Relaxed crystal structures

BaTiO3 (Cmcm), relaxed in r2SCAN:
{"group": "Cmcm", "cell": {"a": 6.193, "b": 14.495, "c": 4.005}, "sites": [["Ba", "4c", 0, 0.1791, 0.25], ["Ti", "4c", 0, 0.4183, 0.25], ["O", "4c", 0, 0.5545, 0.25], ["O", "8g", 0.2279, 0.3433, 0.25]]}

BaCrO3 (Pnma), relaxed in r2SCAN:
{"group": "Pnma", "cell": {"a": 13.317, "b": 4.066, "c": 6.011}, "sites": [["Ba", "4c", 0.1445, 0.25, 0.0932], ["Cr", "4c", 0.4267, 0.25, 0.065], ["O", "4c", 0.0538, 0.25, 0.54], ["O", "4c", 0.3214, 0.25, 0.8916], ["O", "4c", 0.4149, 0.25, 0.3512]]}

BaGeO3 (Pnma), relaxed in r2SCAN:
{"group": "Pnma", "cell": {"a": 13.249, "b": 4.119, "c": 6.049}, "sites": [["Ba", "4c", 0.142, 0.25, 0.09], ["Ge", "4c", 0.4234, 0.25, 0.0663], ["O", "4c", 0.0515, 0.25, 0.5356], ["O", "4c", 0.3218, 0.25, 0.8868], ["O", "4c", 0.4142, 0.25, 0.3504]]}

BaGeO3 (P21/c), relaxed in r2SCAN:
{"group": "P2_1/c", "cell": {"a": 5.761, "b": 4.638, "c": 14.198, "beta": 111.36}, "sites": [["Ba", "4e", 0.5555, 0.7351, 0.3831], ["Ge", "4e", 0.9888, 0.6868, 0.1755], ["O", "4e", 0.0114, 0.8033, 0.3], ["O", "4e", 0.2728, 0.7466, 0.1642], ["O", "4e", 0.7079, 0.7574, 0.0809]]}

BaAsO3 (P21/c), relaxed in r2SCAN:
{"group": "P2_1/n", "cell": {"a": 8.572, "b": 6.919, "c": 6.509, "beta": 94.98}, "sites": [["Ba", "4e", 0.2396, 0.3763, 0.9569], ["As", "4e", 0.0786, 0.3896, 0.413], ["O", "4e", 0.2444, 0.5038, 0.3634], ["O", "4e", 0.9682, 0.334, 0.1928], ["O", "4e", 0.0984, 0.2021, 0.5805]]}

BaGeO3 (P21), relaxed in r2SCAN:
{"group": "P2_1", "cell": {"a": 5.756, "b": 4.638, "c": 7.094, "beta": 111.16}, "sites": [["Ba", "2a", 0.5544, 0.7351, 0.266], ["Ge", "2a", 0.9893, 0.6856, 0.8511], ["O", "2a", 0.0099, 0.802, 0.0996], ["O", "2a", 0.2737, 0.7467, 0.8288], ["O", "2a", 0.7088, 0.7545, 0.6615]]}

BaGeO3 (C2/c), relaxed in r2SCAN:
{"group": "C2/c", "cell": {"a": 13.22, "b": 7.652, "c": 11.68, "beta": 111.69}, "sites": [["Ba", "4c", 0.25, 0.25, 0], ["Ba", "8f", 0.0869, 0.2404, 0.4993], ["Ge", "4e", 0, 0.8319, 0.25], ["Ge", "8f", 0.1243, 0.4577, 0.2468], ["O", "4e", 0, 0.3636, 0.25], ["O", "8f", 0.0479, 0.069, 0.8919], ["O", "8f", 0.1094, 0.3077, 0.7484], ["O", "8f", 0.1253, 0.409, 0.1037], ["O", "8f", 0.2212, 0.4085, 0.3885]]}

BaGeO3 (Cmcm), relaxed in r2SCAN:
{"group": "Cmcm", "cell": {"a": 13.237, "b": 7.629, "c": 10.868}, "sites": [["Ba", "4a", 0, 0, 0], ["Ba", "8e", 0.6724, 0, 0], ["Ge", "4c", 0, 0.5864, 0.25], ["Ge", "8g", 0.1249, 0.2101, 0.25], ["O", "4c", 0, 0.1156, 0.25], ["O", "8g", 0.1098, 0.4449, 0.25], ["O", "8f", 0, 0.6836, 0.1073], ["O", "16h", 0.1742, 0.1599, 0.1082]]}
